Relaxed point defects in Na2GeSe3 (P21/c)

Each is one defect in a periodic cell, named by the atoms that it adds and removes. Nearby atoms may have rearranged, and its site needn't be the most stable one. Unless it was free, the lattice is the bulk crystal's, which may come from another functional.

One Se vacancy (Ge12Na24Se35, charge +2), relaxed in r2SCAN+rVV10:
71
Lattice="-9.4874 0 5.532 2.1671 0 11.0447 0 15.9633 0" pbc="T T T"
Na -2.724 0.458 1.854
Se -2.924 7.022 1.857
Se -1.958 13.669 2.467
Na -1.821 10.736 2.567
Na -0.91 5.172 2.847
Se -0.5 2.264 3.035
Ge -5.362 2.695 3.621
Na 0.403 15.575 3.711
Se -5.594 12.866 3.881
Se -5.213 4.95 4.43
Se -4.207 0.942 4.633
Na -3.939 7.514 4.616
Ge -5.264 10.631 4.695
Se -3 10.32 5.215
Na -2.971 13.432 5.306
Na -9.042 2.638 5.658
Na -2.023 2.598 5.659
Se -8.859 5.624 5.766
Se -1.829 5.6 5.766
Na -7.902 8.326 6.056
Ge -6.626 5.298 6.336
Ge 0.41 5.304 6.318
Se -7.818 14.89 6.444
Se -0.731 14.925 6.378
Na -1.154 8.251 6.689
Se 0.397 10.83 6.665
Se -6.59 10.879 6.699
Se -6.353 3.097 7.237
Se 0.723 3.116 7.232
Ge -6.541 13.191 7.345
Na -5.239 0.441 7.385
Se -5.533 7.095 7.364
Ge 0.393 13.211 7.417
Se -4.38 13.673 7.999
Na -3.864 10.757 8.087
Na -3.393 5.224 8.401
Se -2.943 2.283 8.556
Ge -7.777 2.696 9.129
Ge -0.729 2.699 9.11
Se -8.143 12.78 9.191
Se -1.96 8.908 9.335
Se -1.039 12.829 9.292
Na -2.056 15.593 9.255
Se -0.601 4.94 9.937
Se -7.681 4.956 9.932
Se 0.454 0.949 10.105
Na 0.608 7.543 10.144
Se -6.592 0.964 10.152
Na -6.201 7.419 10.238
Ge -0.771 10.662 10.286
Ge -7.437 11.137 10.616
Se -5.388 10.303 10.709
Na 1.582 13.406 10.83
Na -5.307 13.723 10.8
Se 1.461 10.339 10.898
Na -4.409 2.631 11.222
Se -4.181 5.636 11.36
Ge -1.941 5.281 11.896
Se -3.144 15.097 12.022
Na -3.188 8.305 12.058
Se -2.256 11.1 12.119
Se -1.742 3.071 12.775
Se -7.958 7.147 12.766
Na -7.684 0.419 12.89
Ge -2.024 13.325 13
Se -6.845 13.564 13.413
Na -5.825 5.267 13.893
Na -6.386 10.692 13.916
Se -5.407 2.302 14.082
Se -4.244 8.918 14.672
Na -4.553 15.583 14.766

One Se vacancy (Ge12Na24Se35, charge -2), relaxed in r2SCAN+rVV10:
71
Lattice="-9.4874 0 5.532 2.1671 0 11.0447 0 15.9633 0" pbc="T T T"
Na -2.916 0.361 1.805
Se -2.932 7.024 1.833
Se -2.064 13.71 2.564
Na -1.463 10.774 2.756
Na -0.795 5.319 2.93
Se -0.542 2.308 3.096
Ge -5.386 2.722 3.613
Se 0.621 8.842 3.651
Na 0.397 15.441 3.665
Se -5.684 12.74 3.963
Se -5.113 4.922 4.529
Na -4.007 7.625 4.511
Se -4.245 0.96 4.602
Se -3.075 10.213 5.249
Ge -5.524 10.464 5.252
Na -2.956 13.211 5.386
Na -2.08 2.648 5.682
Na -8.898 2.281 5.764
Se -1.753 5.666 5.811
Se -8.8 5.629 5.865
Ge -6.574 5.307 6.417
Ge 0.47 5.297 6.384
Na -7.814 8.524 6.412
Na -0.963 8.485 6.368
Se -0.702 14.924 6.395
Se -7.948 15.293 6.45
Se 0.517 10.949 6.644
Ge -6.702 13.121 6.791
Se 0.605 3.032 7.19
Se -6.351 3.075 7.282
Na -5.402 0.334 7.356
Se -5.384 7.043 7.398
Ge 0.499 13.21 7.408
Se -4.51 13.67 7.841
Na -3.732 10.845 8.144
Na -3.253 5.328 8.426
Se -3.011 2.307 8.579
Se -8.155 12.694 8.962
Ge -0.783 2.682 9.127
Na -2.287 15.408 9.083
Ge -7.806 2.684 9.17
Se -1.753 8.927 9.264
Se -0.881 12.878 9.377
Se -0.583 4.945 9.922
Se -7.611 4.927 9.999
Se 0.363 0.94 10.136
Ge -7.743 10.688 10.095
Se -6.627 0.967 10.205
Na -6.387 7.608 10.158
Na 0.767 7.604 10.174
Ge -0.625 10.678 10.311
Se -5.476 10.375 10.624
Na -5.516 13.435 10.602
Se 1.637 10.385 10.809
Na 1.697 13.455 10.96
Na -4.469 2.668 11.224
Se -4.182 5.675 11.328
Ge -1.948 5.31 11.867
Se -3.248 14.903 11.938
Na -3.366 8.445 12.021
Se -2.017 10.949 12.244
Se -1.769 3.085 12.754
Na -7.699 0.415 12.936
Se -7.852 7.035 12.908
Ge -2.126 13.207 13.105
Se -6.772 13.704 13.427
Na -6.176 10.79 13.663
Se -5.439 2.425 14.073
Na -5.512 5.679 14.073
Se -4.393 8.78 14.751
Na -4.592 15.491 14.771

One Se vacancy (Ge12Na24Se35, charge +1, atomic moments summing to 0.6 μB), relaxed in r2SCAN+rVV10:
71
Lattice="-9.4874 0 5.532 2.1671 0 11.0447 0 15.9633 0" pbc="T T T"
Na -2.808 0.456 1.829
Se -2.973 7.039 1.846
Se -1.949 13.724 2.477
Na -1.658 10.836 2.641
Na -0.954 5.181 2.84
Se -0.516 2.282 3.044
Ge -5.371 2.72 3.616
Na 0.376 15.549 3.657
Se -5.555 12.893 3.907
Se -5.239 4.978 4.421
Se -4.208 0.977 4.62
Na -3.953 7.556 4.601
Ge -5.272 10.654 4.723
Se -3.012 10.323 5.247
Na -2.934 13.384 5.375
Na -9.038 2.594 5.681
Na -2.016 2.625 5.67
Se -8.878 5.619 5.766
Se -1.824 5.649 5.767
Na -7.906 8.361 6.056
Ge -6.644 5.304 6.341
Ge 0.413 5.329 6.315
Se -7.774 14.917 6.431
Se -0.698 14.918 6.395
Se 0.421 10.861 6.612
Na -1.113 8.345 6.682
Se -6.589 10.901 6.732
Se -6.368 3.1 7.23
Se 0.701 3.128 7.218
Na -5.273 0.407 7.369
Se -5.546 7.095 7.361
Ge 0.457 13.166 7.383
Ge -6.578 13.212 7.456
Se -4.377 13.678 8.033
Na -3.87 10.751 8.202
Na -3.385 5.259 8.384
Se -2.96 2.295 8.543
Ge -7.792 2.719 9.135
Ge -0.75 2.723 9.103
Na -2.076 15.548 9.208
Se -1.888 8.882 9.349
Se -1.004 12.802 9.274
Se -8.005 12.833 9.361
Se -7.691 4.987 9.92
Se -0.635 4.975 9.911
Se -6.62 0.986 10.146
Se 0.42 0.981 10.11
Na -6.192 7.499 10.238
Na 0.64 7.565 10.154
Ge -7.595 10.644 10.237
Ge -0.721 10.658 10.29
Se -5.365 10.327 10.836
Na 1.625 13.413 10.839
Se 1.516 10.35 10.9
Na -5.341 13.398 10.893
Na -4.411 2.6 11.206
Se -4.218 5.624 11.336
Ge -1.976 5.309 11.873
Na -3.27 8.363 11.984
Se -3.175 15.021 11.981
Se -2.152 11.057 12.18
Se -1.754 3.102 12.766
Se -7.941 7.148 12.776
Na -7.704 0.401 12.888
Ge -2.006 13.304 13.005
Se -6.828 13.609 13.509
Na -6.418 10.683 13.736
Na -5.821 5.275 13.894
Se -5.414 2.31 14.078
Se -4.251 8.95 14.678
Na -4.552 15.565 14.737

One Se vacancy (Ge12Na24Se35, charge -1, atomic moments summing to 0.6 μB), relaxed in r2SCAN+rVV10:
71
Lattice="-9.4874 0 5.532 2.1671 0 11.0447 0 15.9633 0" pbc="T T T"
Na -2.89 0.401 1.823
Se -2.969 7.046 1.901
Se -2.004 13.705 2.478
Na -1.466 10.754 2.729
Na -0.82 5.291 2.933
Se -0.522 2.258 3.07
Ge -5.375 2.733 3.617
Na 0.436 15.398 3.611
Se 0.577 8.792 3.676
Se -5.629 12.882 3.847
Se -6.583 8.989 3.859
Se -5.152 4.949 4.506
Se -4.233 0.971 4.606
Na -4.064 7.69 4.633
Ge -5.536 10.753 5.162
Na -2.941 13.321 5.347
Se -3.164 10.342 5.378
Na -8.983 2.493 5.724
Na -2.05 2.644 5.682
Se -1.757 5.664 5.806
Se -8.804 5.621 5.865
Ge -6.573 5.287 6.422
Ge 0.466 5.292 6.378
Na -0.942 8.436 6.428
Se -0.693 14.946 6.361
Se -7.842 15.039 6.388
Na -7.847 8.469 6.475
Se 0.415 10.976 6.56
Ge -6.576 12.993 6.903
Se 0.629 3.051 7.225
Na -5.383 0.301 7.337
Se -6.355 3.048 7.265
Se -5.397 7.02 7.429
Ge 0.472 13.215 7.38
Se -4.455 13.628 7.882
Na -3.639 10.853 8.281
Na -3.236 5.333 8.444
Se -2.994 2.323 8.583
Se -8.109 12.61 8.898
Na -2.161 15.491 9.099
Ge -7.795 2.656 9.162
Ge -0.773 2.704 9.151
Se -1.746 8.872 9.296
Se -0.947 12.832 9.312
Se -7.61 4.897 9.998
Se -0.582 4.965 9.96
Se 0.386 0.952 10.145
Ge -7.752 10.619 10.1
Se -6.614 0.927 10.179
Na -6.389 7.564 10.187
Na 0.773 7.582 10.193
Ge -0.626 10.653 10.291
Na -5.502 13.423 10.649
Se -5.5 10.339 10.68
Se 1.632 10.376 10.787
Na 1.648 13.441 10.864
Na -4.469 2.67 11.211
Se -4.192 5.691 11.359
Ge -1.961 5.332 11.901
Se -3.207 14.941 11.865
Na -3.376 8.449 12.072
Se -2.027 10.977 12.214
Se -1.768 3.101 12.762
Na -7.707 0.41 12.91
Se -7.849 7.029 12.91
Ge -2.061 13.253 12.996
Se -6.8 13.67 13.431
Na -6.342 10.736 13.636
Na -5.642 5.439 14.025
Se -5.43 2.391 14.075
Na -4.587 15.545 14.717

One Na vacancy (Ge12Na23Se36, charge -1), relaxed in r2SCAN+rVV10:
71
Lattice="-9.4874 0 5.532 2.1671 0 11.0447 0 15.9633 0" pbc="T T T"
Na -2.773 0.412 1.859
Se -2.965 7.018 1.868
Se -1.916 13.644 2.512
Na -1.625 10.621 2.607
Na -0.738 5.396 2.894
Se -0.517 2.327 3.042
Ge -5.364 2.703 3.598
Se 0.501 8.946 3.704
Na 0.349 15.539 3.662
Se -5.536 12.9 3.886
Se -5.175 4.925 4.452
Se -4.205 0.957 4.613
Na -4.039 7.572 4.596
Ge -5.406 10.618 4.685
Se -3.163 10.278 5.245
Na -2.824 13.262 5.405
Na -9.03 2.624 5.688
Na -2.034 2.653 5.655
Se -8.833 5.561 5.791
Se -1.741 5.654 5.784
Ge -6.609 5.342 6.368
Ge 0.48 5.3 6.371
Na -0.882 8.398 6.423
Se -7.736 14.958 6.433
Se -0.687 15.053 6.431
Se -6.847 10.915 6.599
Se 0.248 11.084 6.617
Se -6.349 3.082 7.226
Se 0.639 3.052 7.203
Se -5.382 7.037 7.348
Na -5.261 0.361 7.375
Ge -6.584 13.158 7.399
Ge 0.473 13.311 7.455
Se -4.36 13.571 7.986
Na -4.145 10.524 8.12
Na -3.278 5.33 8.415
Se -2.977 2.332 8.57
Ge -7.772 2.695 9.118
Ge -0.751 2.719 9.137
Se -1.868 8.952 9.206
Na -2.131 15.566 9.189
Se -7.963 12.897 9.359
Se -0.926 12.972 9.38
Se -0.579 4.975 9.939
Se -7.573 4.916 10.005
Na -6.473 7.616 10.021
Se -6.622 0.941 10.132
Se 0.41 0.97 10.143
Ge -7.83 10.668 10.236
Ge -0.726 10.718 10.204
Na 0.853 7.589 10.308
Se -5.599 10.309 10.806
Se 1.48 10.362 10.793
Na -5.278 13.299 10.881
Na 1.744 13.317 10.899
Na -4.49 2.676 11.193
Se -4.196 5.666 11.335
Ge -1.966 5.299 11.882
Na -3.3 8.401 11.894
Se -3.132 15.018 11.98
Se -2.17 11.061 12.105
Se -1.792 3.052 12.715
Na -7.642 0.425 12.905
Se -7.849 7.034 12.916
Ge -1.98 13.268 13.002
Se -6.779 13.664 13.527
Na -6.534 10.629 13.695
Na -5.679 5.377 13.995
Se -5.42 2.325 14.071
Se -4.333 8.932 14.599
Na -4.557 15.544 14.722

One Ge vacancy (Ge11Na24Se36, charge -4), loosely relaxed in r2SCAN+rVV10:
71
Lattice="-9.4874 0 5.532 2.1671 0 11.0447 0 15.9633 0" pbc="T T T"
Se -3.019 6.787 1.869
Na -2.729 0.59 1.97
Se -1.814 13.611 2.548
Na -1.614 10.669 2.621
Na -0.717 5.042 2.928
Se -0.817 2.248 2.999
Ge -5.53 2.631 3.626
Se 0.511 8.998 3.679
Se -5.412 12.9 3.959
Se -5.308 4.946 4.223
Se -4.287 0.951 4.636
Na -3.914 7.459 4.615
Ge -5.349 10.649 4.72
Se -3.113 10.234 5.226
Na -2.666 13.264 5.398
Na -1.967 2.694 5.468
Se -8.749 5.668 5.822
Se -1.734 5.787 5.884
Na -8.973 2.582 6.147
Ge -6.484 5.225 6.348
Ge 0.572 5.475 6.258
Na -7.915 8.337 6.436
Se -7.64 14.977 6.44
Se -0.513 15.039 6.371
Na -0.872 8.441 6.529
Se -6.767 11.012 6.631
Se 0.261 11.111 6.584
Se 0.791 3.203 7.166
Se -5.374 7.145 7.218
Na -5.256 0.563 7.416
Se -6.183 3.287 7.502
Ge -6.483 13.261 7.48
Ge 0.539 13.335 7.495
Se -4.214 13.471 7.937
Na -4.161 10.507 8.117
Se -2.847 2.349 8.264
Na -3.412 5.215 8.301
Ge -0.656 2.621 8.977
Se -1.922 8.996 9.235
Na -8.49 0.334 9.28
Se -7.961 12.978 9.364
Se -0.906 13.006 9.42
Na -2.536 15.718 9.423
Se -7.675 4.995 9.929
Se -0.643 4.834 9.963
Se 0.351 0.845 10.068
Na -6.488 7.533 10.072
Ge -0.754 10.747 10.226
Ge -7.799 10.75 10.19
Se -5.864 0.35 10.259
Na 0.563 7.46 10.26
Na -5.305 3.059 10.503
Se -5.585 10.336 10.774
Se 1.466 10.309 10.781
Na -5.393 13.574 10.869
Na 1.772 13.381 10.962
Se -4.274 5.756 11.24
Ge -2.104 5.098 11.839
Na -3.271 8.338 11.985
Se -3.141 14.911 12.083
Se -2.107 11.008 12.186
Se -2.45 2.799 12.427
Na -7.362 0.469 12.708
Ge -1.868 13.257 13.05
Se -7.877 7.194 13.067
Na -6.636 10.46 13.612
Se -6.721 13.51 13.656
Na -5.964 5.113 13.956
Se -5.634 2.185 14.53
Se -4.352 8.959 14.692
Na -4.543 15.494 14.725

One Ge vacancy (Ge11Na24Se36, charge -3, atomic moments summing to 0.6 μB), loosely relaxed in r2SCAN+rVV10:
71
Lattice="-9.4874 0 5.532 2.1671 0 11.0447 0 15.9633 0" pbc="T T T"
Se -3.115 6.929 1.818
Na -2.642 0.594 2.052
Na -1.607 10.673 2.604
Se -1.783 13.636 2.555
Na -0.888 5.341 2.843
Se -0.609 2.514 3.201
Ge -5.487 2.682 3.625
Se 0.488 8.975 3.65
Se -5.396 12.898 3.945
Se -5.334 4.999 4.215
Se -4.194 1.013 4.622
Na -3.989 7.504 4.621
Ge -5.335 10.656 4.723
Se -3.1 10.231 5.227
Na -2.655 13.259 5.411
Na -2.055 2.756 5.647
Se -8.788 5.68 5.783
Se -1.842 5.738 5.872
Na -8.924 2.652 6.092
Ge 0.441 5.293 6.225
Ge -6.519 5.226 6.328
Na -7.927 8.345 6.409
Se -0.515 15.053 6.435
Na -0.87 8.391 6.455
Se -7.628 14.972 6.458
Se -6.76 11.013 6.627
Se 0.289 11.083 6.593
Se 0.72 3.096 7.236
Se -5.435 7.113 7.277
Na -5.218 0.515 7.405
Se -6.21 3.243 7.408
Ge -6.463 13.249 7.493
Ge 0.557 13.318 7.498
Se -4.192 13.465 7.935
Na -4.132 10.502 8.113
Na -3.416 5.258 8.346
Se -2.885 2.352 8.424
Ge -0.687 2.652 9.108
Se -1.89 8.993 9.2
Na -8.522 0.177 9.325
Se -7.929 12.941 9.383
Se -0.889 12.999 9.416
Na -2.512 15.66 9.42
Se -7.902 4.683 9.829
Se -0.677 4.917 9.952
Na -6.627 7.367 10.045
Na 0.598 7.506 10.144
Se -5.892 0.327 10.221
Se 0.4 0.943 10.236
Ge -7.795 10.701 10.19
Ge -0.734 10.739 10.209
Na -5.242 3.006 10.423
Se -5.588 10.254 10.757
Se 1.488 10.297 10.757
Na -5.347 13.571 10.877
Na 1.802 13.344 10.959
Se -4.331 5.728 11.256
Ge -2.128 5.173 11.835
Na -3.384 8.391 11.921
Se -3.096 14.946 12.106
Se -2.072 11.023 12.177
Se -2.253 2.884 12.508
Na -7.298 0.451 12.673
Se -7.892 7.036 12.866
Ge -1.841 13.27 13.047
Na -6.552 10.563 13.631
Se -6.704 13.535 13.647
Na -5.95 5.096 13.924
Se -5.574 2.189 14.466
Se -4.352 8.965 14.706
Na -4.498 15.496 14.752

One interstitial Se atom (Ge12Na24Se37, charge -2), relaxed in r2SCAN+rVV10:
73
Lattice="-9.4874 0 5.532 2.1671 0 11.0447 0 15.9633 0" pbc="T T T"
Na -2.772 0.49 1.8
Se -1.825 13.806 2.435
Na -1.089 5.119 2.836
Na -1.505 10.861 2.823
Se -0.471 2.218 3.012
Ge -5.348 2.837 3.706
Na 0.433 15.524 3.712
Se 0.452 8.898 3.945
Se -5.173 13.35 4.173
Ge -5.264 10.679 4.309
Se -5.36 5.143 4.351
Na -3.644 7.601 4.5
Se -4.194 1.049 4.637
Se -6.404 8.148 4.757
Se -3.011 10.309 5.27
Na -2.657 13.201 5.544
Na -1.996 2.523 5.657
Na -9.008 2.646 5.674
Se -1.999 5.505 5.727
Se -8.967 5.632 5.915
Ge 0.248 5.211 6.278
Ge -6.679 5.476 6.35
Se -6.767 11.065 6.376
Na -0.998 8.466 6.535
Se -7.699 15.048 6.547
Se -0.558 15.004 6.472
Se 0.545 11.005 6.836
Na -8.176 8.445 6.884
Se 0.543 2.969 7.092
Se -6.359 3.166 7.158
Na -5.23 0.396 7.391
Se 1.408 6.874 7.373
Ge -6.585 13.168 7.42
Ge 0.621 13.29 7.521
Se -5.508 6.996 7.672
Na -4.225 10.467 7.913
Se -4.369 13.584 8.077
Na -3.446 5.106 8.344
Se -2.968 2.216 8.606
Ge -7.745 2.736 9.067
Ge -0.743 2.678 9.097
Na -2.101 15.493 9.168
Se -1.877 9.1 9.273
Se -8.033 12.837 9.366
Se -0.749 13.026 9.487
Se -0.607 4.943 9.867
Se -7.83 4.983 9.872
Se -6.562 1.04 10.142
Se 0.463 0.982 10.127
Na 0.736 7.671 10.114
Ge -7.744 10.66 10.29
Na -6.488 7.507 10.448
Ge -0.763 10.8 10.403
Se -5.498 10.264 10.585
Na -5.154 13.204 10.906
Se 1.453 10.394 11.015
Na 1.851 13.384 10.994
Se -4.236 5.487 11.173
Na -4.292 2.478 11.289
Ge -2.018 5.282 11.791
Na -3.312 8.403 11.777
Se -3.111 15.094 11.911
Se -2.206 11.191 12.281
Se -0.88 7.077 12.747
Na -7.538 0.481 12.917
Se -1.682 3.172 12.86
Ge -1.948 13.475 13.153
Se -6.632 13.758 13.557
Se -5.339 8.411 13.738
Na -5.753 5.474 13.888
Se -5.386 2.389 14.087
Na -6.372 10.932 14.086
Na -4.512 15.632 14.749

One interstitial Se atom (Ge12Na24Se37, charge -1, atomic moments summing to 0.6 μB), loosely relaxed in r2SCAN+rVV10:
73
Lattice="-9.4874 0 5.532 2.1671 0 11.0447 0 15.9633 0" pbc="T T T"
Na -2.769 0.457 1.793
Se -1.861 13.763 2.524
Na -1.003 5.176 2.822
Na -1.549 10.808 2.817
Se -0.506 2.247 2.983
Ge -5.371 2.817 3.645
Na 0.38 15.55 3.724
Se 0.443 8.913 3.896
Se -5.308 13.233 4.104
Se -5.284 5.093 4.394
Na -3.561 7.572 4.481
Se -4.242 1.029 4.614
Se -6.302 8.348 4.583
Ge -5.224 10.708 4.577
Se -2.999 10.329 5.366
Na -2.73 13.274 5.514
Na -2.032 2.539 5.627
Na -9.069 2.704 5.639
Se -1.936 5.534 5.722
Se -8.865 5.692 5.863
Ge 0.301 5.194 6.276
Ge -6.62 5.379 6.394
Na -0.933 8.403 6.548
Se -6.772 11.081 6.509
Se -0.606 14.999 6.518
Se -7.709 15.054 6.555
Na -8.087 8.402 6.84
Se 0.445 11.03 6.791
Se 0.537 2.939 7.059
Se -6.389 3.094 7.148
Na -5.204 0.398 7.412
Ge -6.571 13.232 7.487
Se -5.47 7.004 7.592
Ge 0.559 13.285 7.574
Na -4.151 10.611 8.056
Se -4.35 13.629 8.107
Na -3.356 5.162 8.338
Se -2.981 2.234 8.586
Ge -7.781 2.715 9.077
Ge -0.745 2.654 9.068
Na -2.101 15.514 9.193
Se -1.866 9.104 9.262
Se -8.017 12.886 9.408
Se -0.807 13.011 9.55
Se -0.551 4.898 9.879
Se -7.78 4.972 9.865
Se -6.594 1.018 10.133
Se 0.459 0.965 10.111
Na 0.703 7.649 10.093
Ge -7.786 10.677 10.284
Na -6.469 7.519 10.361
Ge -0.746 10.773 10.431
Se -5.547 10.292 10.644
Na -5.229 13.264 10.947
Se 1.473 10.358 11.019
Na 1.822 13.372 11.022
Se -4.203 5.498 11.146
Na -4.344 2.526 11.256
Na -3.277 8.342 11.68
Ge -1.99 5.255 11.772
Se -3.124 15.056 11.943
Se -2.173 11.097 12.361
Se -0.843 7.054 12.723
Se -1.692 3.129 12.822
Na -7.573 0.454 12.91
Se -8.015 6.864 12.886
Ge -1.958 13.413 13.123
Se -5.301 8.472 13.616
Se -6.691 13.732 13.605
Na -5.668 5.515 13.886
Na -6.542 10.884 13.998
Se -5.418 2.427 14.069
Na -4.58 15.652 14.761

One interstitial Na atom (Ge12Na25Se36, charge +1), relaxed in r2SCAN+rVV10:
73
Lattice="-9.4874 0 5.532 2.1671 0 11.0447 0 15.9633 0" pbc="T T T"
Se -2.987 6.922 1.824
Na -2.773 0.403 1.919
Se -1.822 13.656 2.505
Na -1.552 10.676 2.642
Se -0.472 2.292 3.035
Na -0.506 5.985 3.118
Ge -5.372 2.705 3.577
Se 0.589 8.956 3.669
Na 0.347 15.519 3.718
Se -5.422 12.919 3.912
Se -5.254 4.976 4.332
Se -4.162 1.015 4.595
Na -3.943 7.572 4.606
Ge -5.268 10.669 4.72
Se -3.042 10.285 5.265
Na -2.723 13.269 5.421
Na -2.013 2.704 5.616
Na -8.432 1.727 5.802
Se -1.757 5.688 5.785
Se -8.831 5.706 5.857
Ge -6.584 5.304 6.316
Ge 0.464 5.328 6.369
Na -7.919 8.451 6.38
Se -7.663 14.946 6.408
Na -0.909 8.427 6.509
Se -0.62 15.045 6.508
Se 0.349 11.043 6.625
Se -6.66 11.02 6.658
Se -6.278 3.115 7.25
Se 0.654 3.068 7.153
Se -5.426 7.053 7.298
Na -5.139 0.385 7.367
Ge -6.476 13.249 7.492
Ge 0.54 13.277 7.48
Se -4.264 13.658 8.046
Na -3.98 10.665 8.17
Na -3.409 5.264 8.357
Se -2.975 2.279 8.501
Ge -0.775 2.74 9.039
Ge -7.745 2.738 9.127
Se -1.878 8.927 9.258
Na -2.033 15.559 9.252
Se -7.896 12.919 9.403
Se -0.884 12.898 9.384
Se -0.762 5.036 9.792
Se -7.571 4.955 10.004
Se -6.617 0.958 10.096
Na -6.368 7.616 10.085
Na 0.634 7.574 10.148
Se 0.454 1.148 10.227
Ge -7.726 10.681 10.25
Ge -0.694 10.668 10.244
Se -5.502 10.309 10.797
Se 1.536 10.29 10.781
Na 1.807 13.26 10.922
Na -5.198 13.294 10.956
Na -4.552 2.688 11.143
Se -4.315 5.685 11.311
Na 0.809 3.701 11.802
Ge -2.096 5.299 11.813
Na -3.34 8.407 11.976
Se -3.045 14.993 11.985
Se -2.076 11.021 12.181
Se -1.965 3.007 12.565
Na -7.579 0.415 12.888
Se -7.865 7.062 12.904
Ge -1.882 13.257 13.012
Se -6.725 13.649 13.575
Na -6.431 10.663 13.698
Na -5.821 5.264 13.969
Se -5.433 2.27 14.121
Na -4.449 15.494 14.627
Se -4.283 8.951 14.742

One interstitial Ge atom (Ge13Na24Se36, charge +4), relaxed in r2SCAN+rVV10:
73
Lattice="-9.4874 0 5.532 2.1671 0 11.0447 0 15.9633 0" pbc="T T T"
Na -2.59 0.435 1.702
Se -2.959 6.998 2.034
Na -1.849 10.18 2.436
Se -1.731 13.608 2.358
Na -0.711 5.41 3.007
Se -0.69 2.379 3.187
Ge -5.513 2.685 3.586
Se 0.555 9.038 3.558
Se -5.541 13.043 3.648
Na 0.104 15.633 3.879
Se -4.076 0.72 4.476
Na -4.139 7.466 4.66
Ge -5.42 10.696 4.688
Se -4.888 4.595 4.791
Na -2.024 12.741 5.122
Se -3.246 10.227 5.222
Ge -5.161 14.804 5.32
Na -9.291 2.816 5.777
Na -2.068 2.89 5.837
Se -8.668 5.658 5.84
Se -1.654 5.776 5.894
Se -7.357 15.103 6.226
Ge 0.55 5.366 6.438
Na -7.828 8.309 6.438
Se 0.167 11.131 6.376
Ge -6.513 5.161 6.514
Na -0.794 8.408 6.525
Se -6.922 11.124 6.525
Se -0.871 14.982 6.479
Se -6.569 2.885 7.275
Se -4.171 13.834 7.298
Se 0.753 3.168 7.36
Se -5.318 6.92 7.458
Ge -6.525 13.209 7.492
Ge 0.349 13.247 7.468
Na -4.273 10.028 8.039
Na -5.043 0.649 8.09
Se -2.932 2.466 8.645
Na -3.008 5.508 8.605
Ge -7.922 2.65 9.245
Ge -0.689 2.733 9.22
Se -1.968 8.808 9.249
Na -1.917 15.668 9.162
Se -1.146 12.8 9.277
Se -7.68 13.165 9.507
Se 0.485 0.911 10.1
Se -7.505 4.845 10.09
Na 0.622 7.513 10.12
Ge -7.768 10.743 10.097
Na -6.464 7.556 10.161
Ge -0.825 10.595 10.159
Se -6.823 0.855 10.289
Se -0.388 4.828 10.296
Se -5.577 10.309 10.702
Se 1.394 10.251 10.703
Na 1.726 13.151 10.788
Na -4.733 2.824 11.18
Na -5.116 13.074 11.241
Se -4.135 5.654 11.471
Se -2.995 15.034 11.762
Na -3.289 8.334 12.016
Ge -1.941 5.246 12.08
Se -2.228 11.093 12.113
Se -1.898 2.907 12.78
Ge -1.768 13.335 12.757
Na -7.975 0.408 12.908
Se -7.745 7.126 12.927
Na -6.818 10.382 13.54
Se -6.908 13.56 13.578
Na -4.916 15.614 13.791
Na -5.701 5.38 14.031
Se -5.557 2.345 14.214
Se -4.472 9.064 14.695

One interstitial Ge atom (Ge13Na24Se36, charge +2), relaxed in r2SCAN+rVV10:
73
Lattice="-9.4874 0 5.532 2.1671 0 11.0447 0 15.9633 0" pbc="T T T"
Na -0.547 7.847 1.625
Na -2.705 0.39 1.73
Se -1.858 13.714 2.542
Na -1.415 10.906 2.841
Se -0.521 2.218 2.983
Na -1.614 4.839 3.073
Ge -5.306 2.678 3.579
Se -6.362 8.948 3.737
Na 0.393 15.561 3.739
Se 0.642 8.999 3.813
Se -5.533 12.924 3.846
Se -5.103 4.97 4.295
Se -4.132 0.971 4.598
Na -3.802 7.634 4.617
Ge -5.254 10.794 4.816
Se -8.592 5.998 5.429
Se -3.047 10.39 5.358
Na -2.835 13.439 5.417
Na -8.986 2.47 5.657
Na -1.892 2.473 5.725
Se -1.83 5.672 5.871
Ge -7.434 8.378 5.964
Ge -6.478 5.299 6.188
Ge 0.449 5.344 6.241
Na -0.872 8.449 6.414
Se -0.63 15.011 6.499
Se -7.689 15.06 6.496
Se -6.724 11.087 6.689
Se 0.368 11.055 6.714
Se -6.414 3.141 7.117
Se 0.765 3.124 7.103
Se -5.454 7.176 7.204
Na -5.149 0.481 7.38
Ge 0.532 13.297 7.55
Ge -6.493 13.363 7.524
Se -4.271 13.721 8.066
Na -4.006 10.797 8.225
Na -3.175 5.262 8.393
Se -2.872 2.336 8.546
Ge -0.633 2.697 9.038
Ge -7.834 2.813 9.072
Se -1.946 9.014 9.148
Na -2.043 15.555 9.199
Se -7.909 12.959 9.442
Se -0.812 12.921 9.524
Se -7.932 5.132 9.649
Na 0.458 7.613 9.667
Se 0.514 0.942 10.018
Se -0.385 4.893 10.001
Se -6.59 1.136 10.074
Na -6.387 7.599 10.106
Ge -0.713 10.646 10.272
Ge -7.697 10.76 10.341
Se 1.512 10.116 10.821
Se -5.473 10.351 10.865
Na -5.239 13.344 10.987
Na 1.865 13.268 10.984
Se -4.206 5.588 11.107
Na -4.34 2.561 11.173
Ge -1.997 5.226 11.737
Na -3.372 8.398 11.714
Se -3.062 14.977 11.984
Se -1.967 10.944 12.301
Se -1.719 3.056 12.702
Se -7.794 7.049 12.743
Na -7.573 0.41 12.847
Se -1.012 7.033 12.843
Ge -1.891 13.251 13.002
Se -6.726 13.659 13.618
Na -5.704 5.22 13.658
Na -6.449 10.691 13.74
Se -5.359 2.323 14.066
Na -4.514 15.565 14.758
